Relaxed surfaces of NbN4Al2H2 (P63/mmc)

Miller indices refer to the conventional cell with roughly a = 3.0 Å, c = 21.8 Å. A slab's termination, or an adsorbate's site, needn't be the most stable one. Unless it was free, the lattice is the bulk crystal's, which may come from another functional.

A (0001) slab (4 Al, 4 H, 8 N and 2 Nb atoms, net moment 1.7 μB), relaxed in r2SCAN:
18
Lattice="3.0882 0 0 -1.5441 2.6745 0 0 0 35.0537" pbc="T T F"
H 0 1.783 7.395
N 0 1.783 8.415
Al 0 0 9.092
N 0 0 10.891
Nb 0 1.783 12.116
N 0 0 13.344
Al 0 0 15.14
N 0 1.783 15.825
H 0 1.783 16.845
H 1.544 0.891 18.208
N 1.544 0.891 19.229
Al 0 0 19.914
N 0 0 21.709
Nb 1.544 0.891 22.938
N 0 0 24.162
Al 0 0 25.961
N 1.544 0.891 26.638
H 1.544 0.891 27.659
